Relaxed structures: amorphous Ta74Si14Ge12 oxide

A learned potential made each cell by melting and quenching, and DFT then relaxed it at 0 K.

A cell of the glass, with its volume free (Ge4O71Si4Ta22), relaxed in r2SCAN+rVV10:
101
Lattice="11.4928 0 0 0 11.4928 0 0 0 11.4928" pbc="T T T"
O 3.836 3.236 0.125
O 3.46 6.148 0.136
O 10.284 6.42 0.062
O 2.189 0.349 0.233
Ta 11.172 8.257 0.536
O 0.822 9.756 0.595
Ta 5.978 9.682 0.858
Ta 9.366 5.129 1.219
Si 11.038 2.16 1.279
O 10.635 3.676 1.258
O 5.833 7.863 1.279
Ta 3.559 4.554 1.401
O 7.541 10.492 1.378
O 1.673 4.694 1.52
O 7.898 6.378 1.47
O 0.938 7.263 1.543
O 9.842 8.966 1.633
O 9.709 1.289 1.705
O 5.37 5.188 1.713
O 4.635 10.415 1.83
Si 6.364 6.427 1.9
Ta 9.414 10.911 1.89
Ta 1.452 11.087 1.911
O 0.848 1.692 2.16
O 11.228 10.878 2.63
O 10.575 5.713 2.696
O 8.322 4.19 2.762
O 2.319 9.649 2.827
O 3.548 3.243 2.857
Ta 0.908 5.881 2.853
O 3.115 5.966 3.218
O 2.753 0.488 3.318
O 6.305 6.519 3.562
Ta 3.945 10.149 3.741
O 8.743 11.207 3.715
Ta 2.379 2.301 3.934
O 6.98 1.987 3.959
O 1.181 4.017 4.095
O 4.419 8.373 4.132
O 7.669 8.797 4.083
O 5.712 11.024 4.101
O 0.639 7.108 4.343
Ta 8.211 3.349 4.372
O 10.084 3.159 4.629
Ta 4.145 6.511 4.648
Ge 7.512 7.181 4.697
O 9.161 6.691 4.918
Ge 8.805 9.876 4.876
Ta 6.81 0.525 5.234
O 10.345 9.225 5.273
O 3.57 2.25 5.366
O 4.92 4.92 5.416
O 7.583 4.58 5.643
O 3.584 10.464 5.575
O 1.186 1.992 5.674
Ta 0.057 3.612 5.75
Ta 10.827 7.397 5.711
O 2.921 6.556 5.998
O 6.399 7.037 6.072
O 7.871 10.67 6.115
O 8.15 1.906 6.154
O 11.314 5.453 6.174
O 5.467 0.621 6.522
Ge 6.226 5.293 6.53
Si 4.242 11.086 6.908
O 0.798 7.735 6.974
O 1.801 4.113 7.052
Ta 2.703 2.364 7.197
O 10.658 2.82 7.259
Ta 1.614 6.139 7.517
O 9.821 7.484 7.492
O 2.992 0.355 7.615
Ge 9.026 2.319 7.62
O 4.407 2.751 7.783
O 4.951 10.015 7.883
O 6.054 5.244 8.216
O 8.286 3.659 8.39
O 9.253 1.001 8.78
O 0.151 5.782 8.844
O 2.735 6.794 8.779
O 2.194 2.106 9.106
Ta 10.201 6.904 9.207
O 0.597 11.27 9.331
O 3.655 4.513 9.383
Si 4.67 9.474 9.379
O 8.489 6.205 9.489
O 4.941 7.914 9.467
Ta 4.437 2.782 9.798
Ta 7.371 4.65 9.778
O 3.163 9.956 9.76
Ta 2.47 0.247 9.879
O 4.283 0.896 10.024
O 6.236 3.009 10.019
Ta 4.269 6.181 9.982
Ta 10.529 0.448 10.055
O 10.821 8.459 10.117
O 5.701 10.058 10.539
O 5.991 5.662 10.669
O 11.219 1.767 11.156
O 8.434 4.215 11.291
O 9.74 10.905 11.335

A cell of the glass, with its volume free (Ge3O69Si4Ta22), relaxed in r2SCAN+rVV10:
98
Lattice="11.1161 0 0 0 11.1161 0 0 0 11.1161" pbc="T T T"
Ge 9.464 7.755 0.119
O 3.423 0.034 0.319
O 4.497 3.643 0.307
O 2.063 5.943 0.363
Ta 2.381 9.509 0.356
O 0.854 10.829 0.513
O 9.552 1.896 0.568
O 7.792 7.566 0.605
O 5.654 1.302 0.808
O 9.551 4.723 0.927
Ta 0.32 4.952 0.858
O 7.116 4.101 1.048
Ta 5.524 5.007 1.043
Ge 6.77 11.111 1.028
O 0.54 3.19 1.274
O 6.094 9.486 1.322
Ta 0.12 1.174 1.444
O 5.513 7.033 1.622
O 10.37 8.125 1.567
O 1.982 8.488 1.833
O 7.61 0.731 2.324
O 0.544 5.808 2.469
O 10.195 0.365 2.724
O 1.573 1.434 2.7
O 5.099 4.774 2.875
Ta 6.587 8.202 2.875
Ta 0.402 7.661 2.996
O 7.551 6.643 3.359
O 7.875 9.465 3.394
O 3.002 3.659 3.839
O 0.664 9.406 3.824
Ta 8.519 0.211 3.901
Si 4.582 3.921 4.14
O 10.008 7.254 4.133
O 5.266 8.491 4.133
O 5.353 2.478 4.154
O 8.995 2.034 4.426
Ta 1.722 2.339 4.365
Si 8.679 6.402 4.496
O 1.474 6.934 4.556
O 0.242 3.346 4.735
O 8.935 4.827 4.7
O 4.556 11.056 4.678
O 7.013 0.535 5.027
Si 5.54 1.175 5.079
O 1.122 0.633 5.178
O 9.564 10.44 5.323
Ta 0.26 10.151 5.436
O 4.896 4.695 5.533
Ta 9.562 3.286 5.677
Ta 4.592 9.429 5.78
O 2.974 2.095 5.862
O 8.023 7.013 5.857
O 3.436 7.967 6.239
Ta 1.796 7.054 6.334
O 2.634 5.385 6.613
O 0.836 8.792 6.596
O 5.294 1.587 6.669
O 6.113 9.086 6.673
O 10.414 1.97 6.824
O 7.91 3.035 6.894
O 10.282 4.714 6.991
O 3.745 10.561 7.104
Ta 4.471 5.231 7.334
Ta 3.3 1.275 7.489
O 5.766 6.549 7.503
Ta 7.361 7.709 7.459
O 8.557 9.164 7.497
O 1.562 0.472 7.879
Ta 6.68 2.268 8.038
O 5.282 3.788 8.137
O 0.709 6.616 8.111
O 7.288 0.498 8.211
Ge 11.106 1.193 8.179
O 2.476 2.952 8.288
O 8.621 6.581 8.487
Ta 10.15 5.536 8.612
O 9.998 0.026 8.745
O 3.401 6.193 8.882
O 4.556 1.415 9.132
Ta 8.416 10.225 9.082
O 6.788 8.605 9.332
O 0.183 2.239 9.54
O 9.358 4.118 9.55
Si 1.549 3.104 9.586
O 7.23 2.693 9.819
O 0.926 4.625 9.767
Ta 1.862 6.633 9.766
O 1.648 8.52 10.028
O 9.554 8.977 10.049
O 5.663 6.092 10.484
O 10.635 6.489 10.545
O 2.335 2.443 10.829
O 7.734 10.892 10.751
Ta 4.122 1.732 10.923
Ta 5.875 7.915 10.901
O 4.108 8.607 10.877
Ta 8.553 3.349 11.096

A cell of the glass, with its volume free (Ge4O71Si4Ta22), relaxed in r2SCAN+rVV10:
101
Lattice="11.1698 0 0 0 11.1698 0 0 0 11.1698" pbc="T T T"
Ta 6.915 4.776 0.107
O 2.251 2.431 0.3
O 2.897 5.568 0.269
O 8.605 11.094 0.338
O 10.156 8.734 0.394
O 5.162 3.842 0.51
Ta 5.527 8.579 0.536
O 5.635 6.217 0.625
O 7.428 8.298 0.598
O 6.002 10.393 0.659
O 10.865 1.435 0.937
O 3.585 9.066 0.946
Ta 3.997 2.164 0.971
Ta 8.989 7.382 1.019
Ta 10.525 10.748 1.087
Ge 4.212 5.15 1.324
O 3.448 0.508 1.643
O 7.739 3.971 1.636
O 5.83 1.612 1.75
O 10.28 6.061 1.791
Ta 7.097 0.312 1.862
O 1.005 10.217 2.008
O 3.551 3.657 2.318
O 8.458 1.567 2.415
Ta 2.818 10.001 2.369
O 5.491 8.164 2.453
O 9.534 10.216 2.677
Si 8.468 3.116 2.847
O 8.6 7.723 2.811
O 4.133 5.874 2.947
O 9.993 3.657 3.082
Ta 10.632 5.406 3.487
O 2.614 8.402 3.468
O 6.681 10.671 3.51
O 1.361 5.415 3.923
O 11.15 7.585 3.853
Ta 4.985 7.369 4.045
Ta 9.657 8.785 4.055
O 3.579 10.979 4.06
O 7.661 3.244 4.258
Ta 3.327 4.489 4.373
O 1.016 0.816 4.461
O 2.817 2.644 4.472
O 6.533 6.598 4.622
O 9.29 5.763 4.7
Ta 1.719 7.408 4.931
O 5.031 4.08 4.999
O 4.909 8.945 5.012
O 3.457 6.549 5.114
O 5.672 1.49 5.206
O 10.721 9.902 5.191
Ta 5.618 10.719 5.17
Ta 2.728 1.019 5.332
O 8.55 8.278 5.417
Si 0.122 0.144 5.657
Ta 6.568 3.103 5.802
O 2.127 8.846 6.029
Ta 7.894 6.466 6.096
O 10.164 1.092 6.244
O 2.577 4.609 6.155
O 0.526 6.847 6.36
O 7.051 4.833 6.528
O 6.697 10.192 6.53
O 4.059 11.151 6.509
O 1.431 0.026 6.687
O 3.068 2.136 7.149
O 8.035 2.403 7.062
O 0.352 3.245 7.069
O 9.317 6.143 7.333
Ge 2.029 3.581 7.428
O 6.912 7.532 7.365
O 4.377 8.83 7.638
Ta 2.812 9.795 7.591
Si 10.769 6.699 7.674
O 5.793 2.594 7.782
Ta 10.17 2.105 7.934
Ta 6.233 9.066 8.239
Ta 4.459 1.208 8.544
O 10.494 8.132 8.496
Si 7.398 2.793 8.63
O 0.375 5.748 8.71
O 5.585 10.952 8.688
O 9.647 0.43 8.778
O 2.949 0.056 8.859
O 1.934 8.75 8.927
O 9.062 3.185 8.999
O 2.428 4.208 9.031
O 7.787 9.665 9.211
O 0.453 2.007 9.274
O 6.849 4.089 9.56
Ge 8.249 0.081 9.737
O 7.25 1.514 9.697
O 5.482 8.265 9.852
Ta 0.38 8.662 9.949
O 4.494 1.804 10.306
Ta 1.42 5.308 10.268
O 0.32 10.464 10.583
Ge 0.609 2.374 10.944
O 0.887 7.115 10.861
O 8.335 5.989 11.024
O 0.257 4.122 11.11

A cell of the glass, with its volume free (Ge4O71Si4Ta22), relaxed in r2SCAN+rVV10:
101
Lattice="11.1409 0 0 0 11.1409 0 0 0 11.1409" pbc="T T T"
O 5.597 2.294 0.223
O 6.441 10.711 0.207
O 2.719 1.42 0.268
Ta 0.052 9.317 0.335
O 3.596 9.968 0.28
O 5.91 4.995 0.474
Si 4.883 3.697 0.582
O 7.873 1.374 1.201
Ta 8.429 5.576 1.16
O 1.094 10.605 1.195
O 10.107 6.061 1.745
Ta 2.889 11.066 1.719
O 10.419 2.182 1.916
O 10.392 8.658 1.884
Ta 6.523 0.063 2.013
O 4.346 3.768 2.109
O 1.697 3.994 2.2
O 8.003 4.037 2.266
O 4.738 0.357 2.361
Ta 8.68 2.341 2.638
Ge 0.887 2.511 2.612
O 2.902 6.55 2.567
O 7.961 6.981 2.701
O 7.164 9.625 2.751
O 2.071 1.278 2.858
O 2.878 9.516 2.894
O 5.182 7.742 2.984
Ta 3.147 4.808 3.201
Ta 10.11 7.324 3.305
Ge 3.516 8.011 3.407
Ge 6.813 8.068 3.446
O 7.379 1.056 3.541
O 0.644 7.277 4.108
O 0.25 2.878 4.174
O 4.694 5.151 4.383
O 10.407 0.417 4.525
O 9.557 5.857 4.457
O 9.473 8.723 4.48
O 8.86 2.586 4.618
O 5.984 2.778 4.65
O 2.201 4.49 4.851
O 3.053 7.722 5.067
O 6.959 8.064 5.179
Ta 7.247 1.463 5.589
Ta 10.581 2.041 5.615
Ta 5.793 4.301 5.668
O 0.593 9.327 5.682
Ta 9.918 10.129 5.695
O 8.153 10.865 5.71
O 7.368 5.343 5.767
O 4.721 9.47 5.781
Ta 1.379 7.666 5.923
O 5.727 0.72 6.346
O 10.511 3.954 6.293
Ta 9.203 5.547 6.269
Si 5.878 8.449 6.314
O 1.377 2.447 6.374
O 0.155 6.141 6.368
Ta 1.31 4.523 6.573
O 5.161 7.038 6.77
O 11.026 0.564 6.92
O 6.965 3.057 6.873
O 8.838 1.76 6.983
O 2.492 6.046 6.958
O 2.907 11.131 6.982
O 4.529 4.298 7.142
O 9.085 7.204 7.172
Ta 4.728 10.581 7.419
Ge 1.913 1.26 7.606
O 6.296 9.297 7.622
O 9.854 9.768 7.763
O 0.981 8.124 7.871
O 8.834 4.497 8.008
Ta 4.237 5.99 7.994
Si 8.204 2.964 8.053
O 1.153 4.061 8.449
O 3.129 2.208 8.534
Ta 10.393 7.82 8.482
O 3.833 9.302 8.73
Ta 10.062 0.431 8.784
O 5.383 0.503 8.945
O 9.765 2.483 9.004
O 0.91 1.189 9.081
O 10.668 6.04 9.149
O 5.772 5.931 9.167
O 8.243 0.382 9.329
O 7.248 2.756 9.347
O 3.196 6.682 9.395
Ta 10.526 4.202 9.585
Ta 6.634 1.106 10.149
Ta 2.27 2.676 10.161
O 9.991 8.366 10.191
Ta 3.437 8.438 10.301
O 10.524 10.795 10.391
O 3.63 3.935 10.677
Si 6.006 6.375 10.702
O 0.604 3.462 10.823
O 1.552 8.363 10.848
O 9.185 4.527 10.92
O 7.538 6.777 11.089
O 4.978 7.564 11.099

A cell of the glass, with its volume free (Ge3O69Si4Ta22), relaxed in r2SCAN+rVV10:
98
Lattice="11.1655 0 0 0 11.1655 0 0 0 11.1655" pbc="T T T"
Ta 9.492 5.154 0.022
O 8.747 3.331 0.161
O 10.723 9.513 0.284
O 4.993 6.164 0.366
O 3.38 10.631 0.515
O 2.201 5.562 0.561
Ta 2.43 1.008 1.273
O 8.447 6.076 1.315
O 7.335 1.44 1.386
O 0.683 0.257 1.515
O 1.705 2.792 1.502
O 6.409 4.101 1.54
Ge 1.539 4.477 1.744
O 10.825 4.68 1.751
O 4.21 1.902 1.892
Ge 5.448 5.507 1.928
Ta 10.968 9.809 2.145
O 9.781 8.294 2.29
Ta 8.097 7.424 2.647
Ta 7.222 2.815 2.653
O 1.296 8.846 2.71
O 7.343 9.243 2.695
O 4.083 4.882 2.767
O 6.279 6.763 2.76
O 2.79 0.336 3.077
O 8.615 4.012 3.133
Si 10.216 4.095 3.195
O 10.692 2.534 3.31
O 9.571 10.74 3.252
O 1.681 4.816 3.428
Ta 4.249 1.442 3.678
O 5.639 0.062 3.892
O 5.875 2.641 3.88
O 3.074 7.077 3.892
Ta 7.431 10.685 3.863
O 8.232 1.377 3.979
Ge 1.767 8.138 4.243
O 8.65 6.86 4.296
Ta 10.213 1.107 4.407
O 0.517 10.984 4.421
O 10.573 4.922 4.502
Ta 3.275 5.284 4.505
O 3.414 3.02 4.571
O 0.36 7.41 4.968
O 5.048 5.171 5.274
O 2.398 9.384 5.302
O 2.965 0.804 5.524
O 7.641 9.879 5.496
Si 1.772 10.851 5.484
O 0.578 2.145 5.717
Ta 10.055 6.355 5.656
O 5.917 7.794 6.023
O 2.216 4.543 6.068
O 9.546 1.081 6.2
Ta 2.453 2.67 6.228
O 8.699 5.042 6.345
O 3.451 6.764 6.43
O 9.258 7.913 6.564
Ta 5.393 6.117 6.896
Ta 7.497 8.397 6.886
O 1.004 11.066 6.948
O 10.974 5.889 7.325
Ta 10.753 1.839 7.477
O 3.757 2.469 7.586
O 6.124 4.389 7.571
O 7.202 6.615 7.718
O 1.196 8.458 7.675
O 10.004 3.49 7.932
O 1.277 2.895 8.006
Ta 7.951 4.517 7.976
Ta 2.88 7.671 7.991
O 3.915 9.195 8.087
O 7.28 9.432 8.425
Ta 0.611 4.691 8.476
O 4.535 6.403 8.624
Ta 0.48 10.031 8.561
O 7.814 2.726 8.848
O 10.646 0.601 8.86
O 2.009 5.912 8.864
O 10.139 8.982 9.072
O 4.45 0.32 9.238
Ta 4.059 2.222 9.484
O 8.454 5.327 9.612
O 1.861 10.22 9.675
O 3.784 4.124 9.88
Si 7.221 9.733 10.032
Ta 3.916 9.862 10.039
O 3.14 7.885 10.086
O 7.699 0.12 10.197
O 11.118 4.535 10.184
Ta 3.54 5.915 10.393
O 2.649 1.735 10.532
O 5.714 2.358 10.465
O 5.718 9.416 10.532
Ta 7.525 1.979 10.576
Si 9.828 8.463 10.583
O 10.253 6.938 10.801
O 8.23 8.733 10.835
